Relaxed structures from a DFT study of Rh(acac)(CO)2 adsorbed on Rh(111) precovered with 6.4 CH3 per nm²

They can include metastable forms and reference structures, such as a clean host or a free molecule. Learned potentials proposed many of the starting structures, and made any amorphous part.

A slab (C10H30Rh100), relaxed in rev-vdW-DF2 with the first 50 atoms held:
140
Lattice="13.4753 0 0 -6.7377 11.67 0 0 0 22.5" pbc="T T F"
Rh 0 1.556 6
Rh 2.695 1.556 6
Rh 5.39 1.556 6
Rh 8.085 1.556 6
Rh 10.78 1.556 6
Rh -1.347 3.89 6
Rh 1.348 3.89 6
Rh 4.043 3.89 6
Rh 6.738 3.89 6
Rh 9.433 3.89 6
Rh -2.695 6.224 6
Rh 0 6.224 6
Rh 2.695 6.224 6
Rh 5.39 6.224 6
Rh 8.085 6.224 6
Rh -4.043 8.558 6
Rh -1.347 8.558 6
Rh 1.348 8.558 6
Rh 4.043 8.558 6
Rh 6.738 8.558 6
Rh -5.39 10.892 6
Rh -2.695 10.892 6
Rh 0 10.892 6
Rh 2.695 10.892 6
Rh 5.39 10.892 6
Rh 1.348 0.778 8.2
Rh 4.043 0.778 8.2
Rh 6.738 0.778 8.2
Rh 9.433 0.778 8.2
Rh 12.128 0.778 8.2
Rh 0 3.112 8.2
Rh 2.695 3.112 8.2
Rh 5.39 3.112 8.2
Rh 8.085 3.112 8.2
Rh 10.78 3.112 8.2
Rh -1.347 5.446 8.2
Rh 1.348 5.446 8.2
Rh 4.043 5.446 8.2
Rh 6.738 5.446 8.2
Rh 9.433 5.446 8.2
Rh -2.695 7.78 8.2
Rh 0 7.78 8.2
Rh 2.695 7.78 8.2
Rh 5.39 7.78 8.2
Rh 8.085 7.78 8.2
Rh -4.043 10.114 8.2
Rh -1.347 10.114 8.2
Rh 1.348 10.114 8.2
Rh 4.043 10.114 8.2
Rh 6.738 10.114 8.2
Rh -0.001 0.01 10.369
Rh -1.344 2.332 10.386
Rh 1.343 2.331 10.37
Rh 4.041 2.344 10.369
Rh 6.748 2.324 10.368
Rh 9.43 2.33 10.37
Rh -2.685 4.658 10.368
Rh -0.002 4.664 10.37
Rh 2.698 4.666 10.386
Rh 5.386 4.665 10.37
Rh 8.084 4.678 10.369
Rh -1.349 7.012 10.369
Rh 1.358 6.992 10.368
Rh 4.04 6.998 10.37
Rh 6.741 7 10.386
Rh 9.429 6.999 10.37
Rh -2.692 9.334 10.386
Rh -0.004 9.333 10.37
Rh 2.694 9.346 10.369
Rh 5.4 9.326 10.368
Rh 8.083 9.332 10.37
Rh -4.033 11.66 10.368
Rh -1.35 11.666 10.37
Rh 1.35 11.668 10.386
Rh 4.038 11.667 10.37
Rh 5.389 1.55 12.506
Rh 2.691 1.554 12.506
Rh 10.78 1.554 12.519
Rh 1.348 3.888 12.519
Rh 6.734 3.888 12.506
Rh 9.432 3.884 12.506
Rh -2.699 6.223 12.506
Rh 0 6.217 12.506
Rh 5.39 6.222 12.519
Rh -4.043 8.556 12.519
Rh 1.344 8.557 12.505
Rh 4.042 8.552 12.506
Rh -5.391 10.886 12.506
Rh 0 10.89 12.519
Rh 5.386 10.891 12.505
Rh 0.009 1.543 12.657
Rh 8.085 1.565 12.656
Rh -1.347 3.899 12.655
Rh 4.051 3.877 12.656
Rh 2.695 6.232 12.655
Rh 8.094 6.212 12.656
Rh -1.339 8.546 12.656
Rh 6.738 8.567 12.655
Rh -2.695 10.9 12.656
Rh 2.704 10.879 12.656
C 0.179 1.236 14.714
C 7.925 1.834 14.719
C 4.222 3.567 14.713
C -1.512 4.169 14.718
C 8.262 5.903 14.714
C 2.533 6.501 14.719
C -1.171 8.236 14.713
C 6.576 8.838 14.719
C 2.874 10.569 14.713
C -2.855 11.172 14.719
H 0.714 0.304 14.955
H 3.338 0.426 14.971
H 4.778 2.646 14.953
H 7.427 2.784 14.972
H 8.852 5.005 14.955
H -2.01 5.118 14.97
H -0.593 7.329 14.953
H 2.014 7.439 14.971
H 3.408 9.636 14.953
H 6.017 9.754 14.971
H 7.34 0.994 15.124
H 12.636 1.193 15.13
H 8.94 1.826 15.142
H 0.725 2.092 15.138
H 11.379 3.329 15.122
H 3.204 3.498 15.127
H -0.496 4.161 15.142
H 4.747 4.434 15.141
H 1.97 5.648 15.125
H 7.245 5.792 15.122
H 3.55 6.518 15.14
H 8.749 6.79 15.146
H 6.052 7.962 15.131
H -2.188 8.141 15.123
H 7.592 8.902 15.135
H -0.669 9.115 15.143
H -3.393 10.304 15.13
H 1.856 10.526 15.129
H -1.839 11.219 15.137
H 3.422 11.423 15.138

A slab (C10H30Rh100), relaxed in rev-vdW-DF2 with the first 50 atoms held:
140
Lattice="13.4753 0 0 -6.7377 11.67 0 0 0 22.5" pbc="T T F"
Rh 0 1.556 6
Rh 2.695 1.556 6
Rh 5.39 1.556 6
Rh 8.085 1.556 6
Rh 10.78 1.556 6
Rh -1.347 3.89 6
Rh 1.348 3.89 6
Rh 4.043 3.89 6
Rh 6.738 3.89 6
Rh 9.433 3.89 6
Rh -2.695 6.224 6
Rh 0 6.224 6
Rh 2.695 6.224 6
Rh 5.39 6.224 6
Rh 8.085 6.224 6
Rh -4.043 8.558 6
Rh -1.347 8.558 6
Rh 1.348 8.558 6
Rh 4.043 8.558 6
Rh 6.738 8.558 6
Rh -5.39 10.892 6
Rh -2.695 10.892 6
Rh 0 10.892 6
Rh 2.695 10.892 6
Rh 5.39 10.892 6
Rh 1.348 0.778 8.2
Rh 4.043 0.778 8.2
Rh 6.738 0.778 8.2
Rh 9.433 0.778 8.2
Rh 12.128 0.778 8.2
Rh 0 3.112 8.2
Rh 2.695 3.112 8.2
Rh 5.39 3.112 8.2
Rh 8.085 3.112 8.2
Rh 10.78 3.112 8.2
Rh -1.347 5.446 8.2
Rh 1.348 5.446 8.2
Rh 4.043 5.446 8.2
Rh 6.738 5.446 8.2
Rh 9.433 5.446 8.2
Rh -2.695 7.78 8.2
Rh 0 7.78 8.2
Rh 2.695 7.78 8.2
Rh 5.39 7.78 8.2
Rh 8.085 7.78 8.2
Rh -4.043 10.114 8.2
Rh -1.347 10.114 8.2
Rh 1.348 10.114 8.2
Rh 4.043 10.114 8.2
Rh 6.738 10.114 8.2
Rh 6.74 2.333 10.339
Rh 2.702 0 10.365
Rh 5.39 0.001 10.359
Rh 10.778 0.005 10.366
Rh -1.337 2.331 10.366
Rh 1.35 2.344 10.369
Rh 4.034 2.337 10.395
Rh 9.434 2.331 10.358
Rh -2.691 4.679 10.37
Rh -0.003 4.665 10.375
Rh 2.686 4.666 10.369
Rh 5.394 4.667 10.357
Rh 8.093 4.675 10.395
Rh -4.033 6.994 10.366
Rh -1.346 7.007 10.38
Rh 1.352 6.998 10.378
Rh 4.042 7.011 10.367
Rh 6.735 6.997 10.366
Rh -5.391 9.341 10.366
Rh -2.702 9.329 10.369
Rh 0.009 9.327 10.366
Rh 2.687 9.331 10.369
Rh 5.394 9.334 10.364
Rh 1.349 11.66 10.394
Rh 6.734 11.667 10.366
Rh 0.003 1.548 12.545
Rh -1.342 3.889 12.533
Rh 4.025 3.886 12.544
Rh 9.434 3.907 12.548
Rh -0.003 6.222 12.503
Rh 2.691 6.232 12.537
Rh 5.387 6.218 12.549
Rh -4.055 8.556 12.543
Rh -1.35 8.555 12.535
Rh 4.047 8.568 12.542
Rh 6.74 8.556 12.55
Rh -5.387 10.898 12.547
Rh 0.012 10.881 12.544
Rh 5.384 10.889 12.548
Rh 8.062 1.543 12.568
Rh 2.708 1.565 12.555
Rh 5.391 1.583 12.568
Rh 10.778 1.563 12.55
Rh 6.756 3.877 12.568
Rh 8.087 6.207 12.556
Rh -2.691 10.893 12.553
Rh 2.68 10.902 12.559
Rh 1.317 3.908 12.661
Rh -2.667 6.245 12.66
Rh 1.345 8.523 12.659
C 1.328 0.716 14.222
C 6.731 2.335 14.244
C 10.738 3.041 14.221
C 4.12 5.462 14.223
C 8.027 7.826 14.224
C 4.091 10.15 14.222
C -1.403 10.185 14.223
H 2.221 1.247 14.637
H 9.827 3.551 14.627
H 4.134 4.419 14.63
H 8.038 6.786 14.637
H -0.507 10.72 14.627
H 3.183 10.659 14.636
H 0.43 1.224 14.651
H 5.84 1.812 14.676
H 7.635 1.822 14.666
H 10.727 2.006 14.653
H 6.727 3.371 14.672
H -1.862 3.565 14.663
C 1.163 4.032 14.74
H 3.227 5.958 14.662
H 5.018 5.973 14.657
C -2.485 6.317 14.739
C 1.311 8.33 14.738
H 7.125 8.327 14.662
H -4.563 8.35 14.658
H 4.1 9.12 14.655
H -1.386 9.164 14.665
H -2.294 10.71 14.656
H 4.974 10.681 14.66
H -5.396 11.356 14.662
H 0.295 3.464 15.106
H 1.061 5.08 15.06
H -1.526 5.88 15.058
H -2.543 7.352 15.106
H 0.454 7.714 15.056
H 2.238 7.867 15.109
H 2.079 3.603 15.175
H 10.161 5.738 15.174
H 1.217 9.337 15.171

A slab (C10H30Rh100), relaxed in rev-vdW-DF2 with the first 50 atoms held:
140
Lattice="13.4753 0 0 -6.7377 11.67 0 0 0 22.5" pbc="T T F"
Rh 0 1.556 6
Rh 2.695 1.556 6
Rh 5.39 1.556 6
Rh 8.085 1.556 6
Rh 10.78 1.556 6
Rh -1.347 3.89 6
Rh 1.348 3.89 6
Rh 4.043 3.89 6
Rh 6.738 3.89 6
Rh 9.433 3.89 6
Rh -2.695 6.224 6
Rh 0 6.224 6
Rh 2.695 6.224 6
Rh 5.39 6.224 6
Rh 8.085 6.224 6
Rh -4.043 8.558 6
Rh -1.347 8.558 6
Rh 1.348 8.558 6
Rh 4.043 8.558 6
Rh 6.738 8.558 6
Rh -5.39 10.892 6
Rh -2.695 10.892 6
Rh 0 10.892 6
Rh 2.695 10.892 6
Rh 5.39 10.892 6
Rh 1.348 0.778 8.2
Rh 4.043 0.778 8.2
Rh 6.738 0.778 8.2
Rh 9.433 0.778 8.2
Rh 12.128 0.778 8.2
Rh 0 3.112 8.2
Rh 2.695 3.112 8.2
Rh 5.39 3.112 8.2
Rh 8.085 3.112 8.2
Rh 10.78 3.112 8.2
Rh -1.347 5.446 8.2
Rh 1.348 5.446 8.2
Rh 4.043 5.446 8.2
Rh 6.738 5.446 8.2
Rh 9.433 5.446 8.2
Rh -2.695 7.78 8.2
Rh 0 7.78 8.2
Rh 2.695 7.78 8.2
Rh 5.39 7.78 8.2
Rh 8.085 7.78 8.2
Rh -4.043 10.114 8.2
Rh -1.347 10.114 8.2
Rh 1.348 10.114 8.2
Rh 4.043 10.114 8.2
Rh 6.738 10.114 8.2
Rh 0 0.008 10.368
Rh -1.346 2.334 10.386
Rh 1.339 2.328 10.378
Rh 4.041 2.332 10.355
Rh 6.748 2.321 10.372
Rh 9.429 2.329 10.369
Rh -2.686 4.657 10.366
Rh 0.002 4.659 10.39
Rh 2.691 4.673 10.377
Rh 5.387 4.664 10.372
Rh 8.085 4.676 10.367
Rh -1.348 7.009 10.369
Rh 1.354 6.996 10.363
Rh 4.041 7.002 10.367
Rh 6.741 7.002 10.382
Rh 9.428 6.999 10.37
Rh -5.39 9.334 10.368
Rh -2.693 9.335 10.386
Rh -0.006 9.333 10.367
Rh 2.693 9.347 10.367
Rh 5.402 9.327 10.366
Rh -4.036 11.666 10.383
Rh -1.351 11.66 10.368
Rh 1.35 11.668 10.386
Rh 4.038 11.667 10.367
Rh 2.704 1.545 12.543
Rh 5.405 1.54 12.511
Rh 10.772 1.556 12.514
Rh 6.726 3.883 12.514
Rh 9.425 3.883 12.505
Rh -2.704 6.218 12.503
Rh 0.002 6.217 12.51
Rh 5.392 6.221 12.514
Rh -4.043 8.549 12.519
Rh 1.349 8.565 12.499
Rh 4.045 8.553 12.503
Rh -5.386 10.885 12.507
Rh 0 10.891 12.518
Rh 5.385 10.883 12.501
Rh 1.339 3.894 12.56
Rh 4.058 3.9 12.563
Rh -1.333 8.536 12.646
Rh -0.024 1.52 12.652
Rh 8.082 1.565 12.66
Rh -1.358 3.897 12.653
Rh 8.09 6.209 12.654
Rh 2.7 6.261 12.661
Rh 6.741 8.565 12.655
Rh -2.691 10.887 12.659
Rh 2.705 10.881 12.655
C 2.739 3.121 14.207
H 2.728 2.094 14.643
H 3.637 3.635 14.641
H 1.851 3.652 14.633
C -0.047 1.132 14.704
C 7.923 1.833 14.724
C -1.551 4.18 14.713
C 8.264 5.894 14.711
C 2.687 6.49 14.733
C -1.058 8.08 14.668
C 6.594 8.822 14.72
C 2.879 10.595 14.715
C -2.819 10.937 14.742
H 8.775 4.947 14.948
H -0.392 7.219 14.856
H 0.665 0.335 14.975
H 12.418 0.833 15.024
H 7.298 2.704 14.975
H -2.151 5.071 14.957
H 2.559 7.545 15.018
H 3.555 9.762 14.963
H 6.101 9.771 14.979
H 3.194 0.024 15.074
H 7.471 0.921 15.142
H 8.936 1.976 15.132
H 11.437 3.284 15.127
H -0.545 4.294 15.143
H 1.852 5.902 15.145
H 7.247 5.875 15.13
H 3.644 6.117 15.132
H 8.834 6.735 15.133
H -2.049 7.863 15.096
H 6.007 7.981 15.121
H 7.611 8.808 15.139
H -0.625 8.976 15.137
H -3.14 9.948 15.098
H 1.874 10.383 15.114
H -1.822 11.176 15.141
H 0.234 2.068 15.206
H 3.268 11.527 15.152

A slab (C10H30Rh100), relaxed in rev-vdW-DF2 with the first 50 atoms held:
140
Lattice="13.4753 0 0 -6.7377 11.67 0 0 0 22.5" pbc="T T F"
Rh 0 1.556 6
Rh 2.695 1.556 6
Rh 5.39 1.556 6
Rh 8.085 1.556 6
Rh 10.78 1.556 6
Rh -1.347 3.89 6
Rh 1.348 3.89 6
Rh 4.043 3.89 6
Rh 6.738 3.89 6
Rh 9.433 3.89 6
Rh -2.695 6.224 6
Rh 0 6.224 6
Rh 2.695 6.224 6
Rh 5.39 6.224 6
Rh 8.085 6.224 6
Rh -4.043 8.558 6
Rh -1.347 8.558 6
Rh 1.348 8.558 6
Rh 4.043 8.558 6
Rh 6.738 8.558 6
Rh -5.39 10.892 6
Rh -2.695 10.892 6
Rh 0 10.892 6
Rh 2.695 10.892 6
Rh 5.39 10.892 6
Rh 1.348 0.778 8.2
Rh 4.043 0.778 8.2
Rh 6.738 0.778 8.2
Rh 9.433 0.778 8.2
Rh 12.128 0.778 8.2
Rh 0 3.112 8.2
Rh 2.695 3.112 8.2
Rh 5.39 3.112 8.2
Rh 8.085 3.112 8.2
Rh 10.78 3.112 8.2
Rh -1.347 5.446 8.2
Rh 1.348 5.446 8.2
Rh 4.043 5.446 8.2
Rh 6.738 5.446 8.2
Rh 9.433 5.446 8.2
Rh -2.695 7.78 8.2
Rh 0 7.78 8.2
Rh 2.695 7.78 8.2
Rh 5.39 7.78 8.2
Rh 8.085 7.78 8.2
Rh -4.043 10.114 8.2
Rh -1.347 10.114 8.2
Rh 1.348 10.114 8.2
Rh 4.043 10.114 8.2
Rh 6.738 10.114 8.2
Rh 8.095 0.004 10.389
Rh 10.782 0.007 10.373
Rh -1.343 2.33 10.38
Rh 1.346 2.34 10.372
Rh 4.032 2.339 10.387
Rh 6.74 2.329 10.354
Rh 9.446 2.332 10.371
Rh 0.005 4.663 10.361
Rh 2.688 4.667 10.371
Rh 5.393 4.663 10.366
Rh 8.088 4.677 10.371
Rh 10.776 4.666 10.381
Rh -4.029 7 10.369
Rh -1.35 6.998 10.363
Rh 1.354 7.002 10.38
Rh 4.042 7.008 10.367
Rh 6.734 7 10.368
Rh -5.388 9.344 10.368
Rh -2.7 9.338 10.382
Rh 0.005 9.331 10.358
Rh 2.688 9.335 10.373
Rh 5.394 9.334 10.369
Rh -4.032 11.669 10.369
Rh -1.35 11.663 10.364
Rh 6.735 11.668 10.369
Rh 5.374 1.543 12.516
Rh -0.005 1.56 12.539
Rh -1.349 3.894 12.502
Rh 9.437 3.898 12.542
Rh 0 6.227 12.5
Rh 2.686 6.234 12.544
Rh 5.384 6.214 12.55
Rh 8.09 6.231 12.548
Rh -4.026 8.563 12.546
Rh -1.349 8.562 12.5
Rh 4.039 8.564 12.548
Rh -5.381 10.9 12.549
Rh 0.003 10.9 12.51
Rh 5.386 10.884 12.544
Rh 8.08 1.539 12.561
Rh 2.713 1.562 12.557
Rh 4.044 3.871 12.56
Rh 6.742 3.882 12.554
Rh 6.744 8.555 12.553
Rh 2.678 10.9 12.562
Rh 10.809 1.577 12.658
Rh 1.316 3.911 12.655
Rh -2.664 6.213 12.655
Rh 1.31 8.544 12.655
Rh -2.659 10.877 12.66
C 1.348 0.745 14.214
C 7.991 3.125 14.22
C 4.096 5.465 14.222
C 8.043 7.791 14.223
C 4.053 10.075 14.213
H 2.257 1.245 14.634
H 0.471 1.284 14.643
H 7.974 2.081 14.627
H 4.095 4.425 14.637
H 3.193 5.97 14.643
H 8.034 6.756 14.648
H -4.53 8.293 14.648
H 4.045 9.043 14.646
H 3.161 10.597 14.641
H 4.952 10.584 14.642
C 10.958 1.712 14.738
H 7.099 3.635 14.667
H 8.891 3.623 14.651
C 1.067 4.062 14.723
H 4.983 5.977 14.674
C -2.463 6.17 14.731
H 7.154 8.312 14.662
C 1.088 8.469 14.73
C -2.45 10.779 14.735
H -5.403 11.385 14.653
H 0.134 3.571 15.04
H 1.036 5.116 15.038
H -1.567 5.604 15.03
H 0.202 7.881 15.016
H -1.587 10.158 15.018
H 4.435 0.132 15.116
H 11.813 1.13 15.11
H 11.078 2.761 15.05
H -2.379 7.204 15.102
H 0.981 9.497 15.11
H 10.032 1.303 15.17
H 1.926 3.56 15.196
H 10.121 5.691 15.165
H 1.986 8.005 15.168
H -3.365 10.347 15.168

A slab (C17H37O4Rh101), relaxed in rev-vdW-DF2 with the first 50 atoms held:
159
Lattice="13.4753 0 0 -6.7377 11.67 0 0 0 25" pbc="T T F"
Rh 0 1.556 6
Rh 2.695 1.556 6
Rh 5.39 1.556 6
Rh 8.085 1.556 6
Rh 10.78 1.556 6
Rh -1.347 3.89 6
Rh 1.348 3.89 6
Rh 4.043 3.89 6
Rh 6.738 3.89 6
Rh 9.433 3.89 6
Rh -2.695 6.224 6
Rh 0 6.224 6
Rh 2.695 6.224 6
Rh 5.39 6.224 6
Rh 8.085 6.224 6
Rh -4.043 8.558 6
Rh -1.347 8.558 6
Rh 1.348 8.558 6
Rh 4.043 8.558 6
Rh 6.738 8.558 6
Rh -5.39 10.892 6
Rh -2.695 10.892 6
Rh 0 10.892 6
Rh 2.695 10.892 6
Rh 5.39 10.892 6
Rh 1.348 0.778 8.2
Rh 4.043 0.778 8.2
Rh 6.738 0.778 8.2
Rh 9.433 0.778 8.2
Rh 12.128 0.778 8.2
Rh 0 3.112 8.2
Rh 2.695 3.112 8.2
Rh 5.39 3.112 8.2
Rh 8.085 3.112 8.2
Rh 10.78 3.112 8.2
Rh -1.347 5.446 8.2
Rh 1.348 5.446 8.2
Rh 4.043 5.446 8.2
Rh 6.738 5.446 8.2
Rh 9.433 5.446 8.2
Rh -2.695 7.78 8.2
Rh 0 7.78 8.2
Rh 2.695 7.78 8.2
Rh 5.39 7.78 8.2
Rh 8.085 7.78 8.2
Rh -4.043 10.114 8.2
Rh -1.347 10.114 8.2
Rh 1.348 10.114 8.2
Rh 4.043 10.114 8.2
Rh 6.738 10.114 8.2
Rh 0.004 4.66 10.347
Rh 1.345 7.004 10.347
Rh 6.741 7.001 10.337
Rh 0.011 0.002 10.382
Rh 10.789 0.007 10.36
Rh -1.342 2.324 10.383
Rh 1.351 2.328 10.394
Rh 4.043 2.338 10.375
Rh 6.732 2.337 10.37
Rh 9.443 2.333 10.358
Rh -2.696 4.683 10.396
Rh 2.713 4.662 10.373
Rh 5.393 4.666 10.394
Rh 8.08 4.669 10.373
Rh -4.035 7.004 10.371
Rh -1.342 7.002 10.378
Rh 4.044 6.997 10.388
Rh -5.38 9.338 10.398
Rh -2.691 9.338 10.372
Rh -0.017 9.334 10.404
Rh 2.705 9.331 10.353
Rh 5.396 9.337 10.371
Rh -4.045 11.664 10.376
Rh -1.344 11.665 10.37
Rh 1.339 11.663 10.359
Rh 2.686 1.56 12.547
Rh 5.397 1.559 12.538
Rh 8.092 1.552 12.483
Rh -1.362 3.86 12.506
Rh 1.365 3.883 12.531
Rh 9.433 3.891 12.515
Rh 0.018 6.201 12.526
Rh 2.705 6.236 12.544
Rh -4.029 8.576 12.53
Rh 1.375 8.584 12.497
Rh -2.692 10.889 12.55
Rh 2.707 10.891 12.49
Rh 5.383 10.905 12.507
Rh 10.759 1.541 12.644
Rh 0.003 1.577 12.645
Rh 6.772 3.86 12.624
Rh 5.389 6.227 12.551
Rh 8.074 6.234 12.55
Rh 4.021 8.58 12.644
Rh 6.735 8.554 12.551
Rh -5.422 10.864 12.643
Rh 4.076 3.901 12.67
Rh -2.698 6.185 12.709
Rh -1.298 8.574 12.713
Rh 0.048 10.917 12.652
C 4.044 0.746 14.193
C 1.305 5.466 14.207
C 6.696 7.032 14.196
H 4.939 1.25 14.629
H 3.153 1.277 14.612
C 7.426 3.73 14.617
H 1.352 4.434 14.622
C -2.462 5.865 14.586
H 2.189 6.014 14.62
H 5.809 6.477 14.605
H 7.606 6.545 14.626
C -0.839 8.258 14.555
H -2.709 11.383 14.627
C 10.352 1.462 14.692
C 0.043 2.013 14.694
H 0.415 5.938 14.677
H 6.651 8.052 14.653
C 3.8 8.693 14.719
C -5.651 10.62 14.702
C 0.35 11.204 14.702
C 4.089 3.946 14.758
H 8.507 3.902 14.785
Rh -2.8 7.863 14.839
H 7.23 0.598 14.946
H 9.279 1.374 14.916
H -0.509 2.932 14.944
H 1.081 2.102 15.048
H 7.169 2.74 15.024
H 2.766 8.937 15.007
H -5.201 9.668 15.012
H 1.23 10.636 15.037
H 6.762 10.64 14.99
H 10.873 0.585 15.105
H 10.744 2.389 15.133
H 4.931 3.362 15.146
H 3.147 3.516 15.129
H 4.173 4.983 15.117
H 4.479 9.472 15.102
H -0.441 1.157 15.179
H 6.868 4.507 15.159
H 4.069 7.718 15.156
H -0.549 10.827 15.209
H -5.129 11.456 15.189
O -2.223 5.079 15.441
O 0 8.226 15.393
O -2.73 9.591 15.981
O 9.145 7.185 16.055
H 3.351 0.272 17.126
C 8.725 7.736 17.136
C -3.354 9.804 17.083
H 6.71 7.031 17.236
C -4.301 8.952 17.669
C -3.012 11.112 17.747
C 7.633 6.97 17.837
H -1.92 11.219 17.806
H 7.91 5.908 17.898
H -4.745 9.276 18.609
H -3.45 11.195 18.749
H 7.427 7.363 18.838

A slab (C17H37O4Rh101), relaxed in rev-vdW-DF2 with the first 50 atoms held:
159
Lattice="13.4753 0 0 -6.7377 11.67 0 0 0 25" pbc="T T F"
Rh 0 1.556 6
Rh 2.695 1.556 6
Rh 5.39 1.556 6
Rh 8.085 1.556 6
Rh 10.78 1.556 6
Rh -1.347 3.89 6
Rh 1.348 3.89 6
Rh 4.043 3.89 6
Rh 6.738 3.89 6
Rh 9.433 3.89 6
Rh -2.695 6.224 6
Rh 0 6.224 6
Rh 2.695 6.224 6
Rh 5.39 6.224 6
Rh 8.085 6.224 6
Rh -4.043 8.558 6
Rh -1.347 8.558 6
Rh 1.348 8.558 6
Rh 4.043 8.558 6
Rh 6.738 8.558 6
Rh -5.39 10.892 6
Rh -2.695 10.892 6
Rh 0 10.892 6
Rh 2.695 10.892 6
Rh 5.39 10.892 6
Rh 1.348 0.778 8.2
Rh 4.043 0.778 8.2
Rh 6.738 0.778 8.2
Rh 9.433 0.778 8.2
Rh 12.128 0.778 8.2
Rh 0 3.112 8.2
Rh 2.695 3.112 8.2
Rh 5.39 3.112 8.2
Rh 8.085 3.112 8.2
Rh 10.78 3.112 8.2
Rh -1.347 5.446 8.2
Rh 1.348 5.446 8.2
Rh 4.043 5.446 8.2
Rh 6.738 5.446 8.2
Rh 9.433 5.446 8.2
Rh -2.695 7.78 8.2
Rh 0 7.78 8.2
Rh 2.695 7.78 8.2
Rh 5.39 7.78 8.2
Rh 8.085 7.78 8.2
Rh -4.043 10.114 8.2
Rh -1.347 10.114 8.2
Rh 1.348 10.114 8.2
Rh 4.043 10.114 8.2
Rh 6.738 10.114 8.2
Rh 0.001 4.664 10.343
Rh 1.345 7.012 10.35
Rh 6.741 7.001 10.335
Rh 4.042 11.661 10.348
Rh 1.351 2.329 10.385
Rh 4.038 2.336 10.374
Rh 6.729 2.327 10.356
Rh 9.439 2.335 10.353
Rh 12.132 2.324 10.38
Rh -2.698 4.686 10.405
Rh 2.708 4.663 10.368
Rh 5.389 4.665 10.387
Rh 8.087 4.675 10.353
Rh -4.034 7.006 10.368
Rh -1.342 7.005 10.379
Rh 4.04 7.002 10.383
Rh -5.379 9.336 10.398
Rh -2.687 9.338 10.374
Rh -0.013 9.34 10.41
Rh 2.699 9.336 10.367
Rh 5.398 9.332 10.367
Rh -6.725 11.667 10.383
Rh -4.046 11.663 10.375
Rh -1.344 11.662 10.37
Rh 1.343 11.667 10.393
Rh 2.679 1.563 12.546
Rh 5.378 1.553 12.537
Rh 8.065 1.572 12.515
Rh -1.359 3.861 12.503
Rh 1.36 3.881 12.534
Rh 6.729 3.881 12.533
Rh 9.43 3.89 12.544
Rh 0.018 6.202 12.526
Rh 2.7 6.235 12.539
Rh 5.389 6.227 12.546
Rh 6.738 8.545 12.55
Rh -4.031 8.572 12.528
Rh 1.38 8.6 12.507
Rh -2.694 10.887 12.548
Rh 5.406 10.884 12.497
Rh 10.797 1.54 12.551
Rh 0.01 1.578 12.641
Rh 8.073 6.237 12.552
Rh 4.021 8.562 12.641
Rh -5.418 10.86 12.646
Rh 2.735 10.921 12.591
Rh 4.072 3.91 12.665
Rh -2.702 6.178 12.705
Rh -1.298 8.568 12.719
Rh 0.034 10.912 12.671
C 4.01 0.772 14.191
C 8.116 3.184 14.234
C 1.308 5.418 14.206
C 6.714 6.958 14.203
C 10.31 0.193 14.35
H 10.566 1.29 14.515
H 3.106 1.302 14.593
H 4.892 1.277 14.649
H 9.023 3.691 14.65
H 1.373 4.38 14.613
C -2.475 5.859 14.584
H 2.18 5.974 14.628
H 5.823 6.427 14.625
H 7.617 6.448 14.63
C -0.845 8.206 14.556
H -2.759 11.407 14.619
C -0.106 1.976 14.694
H 8.105 2.165 14.676
H 7.244 3.733 14.662
C 4.193 3.982 14.748
H 0.406 5.866 14.674
H 6.705 7.981 14.652
C 3.828 8.519 14.723
C -5.652 10.614 14.704
Rh -2.808 7.848 14.842
C 0.17 11.09 14.75
H 4.405 11.288 14.785
H -0.693 2.88 14.929
H 9.402 0.041 14.955
H 7.106 0.46 15.049
H 2.866 8.947 15.044
H -5.181 9.673 15.017
H 6.76 10.606 14.992
H 0.911 2.092 15.099
H 5.113 3.497 15.108
H 4.174 5.021 15.107
H 3.895 7.483 15.087
H 0.972 10.435 15.114
H -0.584 1.103 15.159
H 3.324 3.448 15.162
H 4.655 9.107 15.15
H -0.783 10.764 15.185
H -5.155 11.463 15.194
O -2.249 5.063 15.435
O -0.008 8.135 15.394
O -2.755 9.584 15.978
O 9.145 7.162 16.073
C -3.371 9.794 17.084
H 3.232 0.257 17.152
C 8.733 7.71 17.158
H 6.759 6.895 17.257
C -4.302 8.933 17.683
C -3.047 11.113 17.737
H -1.96 11.274 17.723
C 7.668 6.926 17.88
H 8.006 5.887 18.011
H -4.739 9.255 18.626
H -3.422 11.167 18.766
H 7.417 7.361 18.854
